Al4Si4Te3S (Pm)

This crystal was built from AlSiTe (R-3m; itself a constructed crystal) by replacing 25% of the Te by S in an ordered pattern.

How was it computed?
We optimised the atoms and lattice with plane-wave r2SCAN+rVV10 in our DFT code, keeping the symmetry. We then ran the hybrid HSE06 (VASP) on the result. For comparison we relaxed it with rVV10 (our DFT code).

Computing times, on virtual CPUs of a shared AMD EPYC server
Method | k-points | One run
r2SCAN+rVV10 (our DFT code) | 6×4×2 | 75 s on 1 CPU
rVV10 (our DFT code) | 6×4×2 | 72 s on 1 CPU
HSE06 (VASP) | 3×2×1 | not given
One run is the wall time to compute the 12-atom cell from scratch, at fixed geometry with those k-points, plus any analysis of its bands, orbitals and charges, which differs between methods.

Spin-orbit coupling is left out of the properties listed below, though the crystal holds Te. The formation energy's elemental references include the S8 molecule.

What does the calculation predict?
Property | Method and value
Band gap (eV) | r2SCAN+rVV10 gives 1.15, HSE06 gives 1.51, rVV10 gives 0.91
Formation energy (eV/atom) | r2SCAN+rVV10 gives −0.388, rVV10 gives −0.347
Volume per atom (Å³) | r2SCAN+rVV10 gives 25.90, rVV10 gives 26.51
Bulk modulus (GPa) | rVV10 gives 34

In r2SCAN+rVV10 the gap is indirect; the valence edge is mainly Si p and Te p.

What is known of its stability?
At 0 K, r2SCAN+rVV10 finds no imaginary vibration at the zone centre. Its r2SCAN+rVV10 energy of mixing from AlSiTe and AlSiS in the R-3m structure is +11 meV/atom.

Where are the atoms?
The crystal is monoclinic (Pm). Its primitive cell in extended XYZ format, in Å:
12
Lattice="-1.9633 -3.4005 0 -5.8711 3.3897 -0.008 1.9453 -1.1231 -11.6714" pbc="T T T"
Al -3.916 2.261 -3.051
Al -1.963 -1.134 -3.093
Al -4.023 0.056 -8.681
Al 0.075 -0.043 -8.694
Si -3.915 2.26 -5.479
Si -1.962 -1.135 -5.529
Si -3.93 0.002 -6.254
Si 0.009 -0.005 -6.265
S -0.015 -2.258 -9.576
Te -1.971 1.138 -9.967
Te -1.945 1.123 -1.746
Te -5.89 1.134 -1.742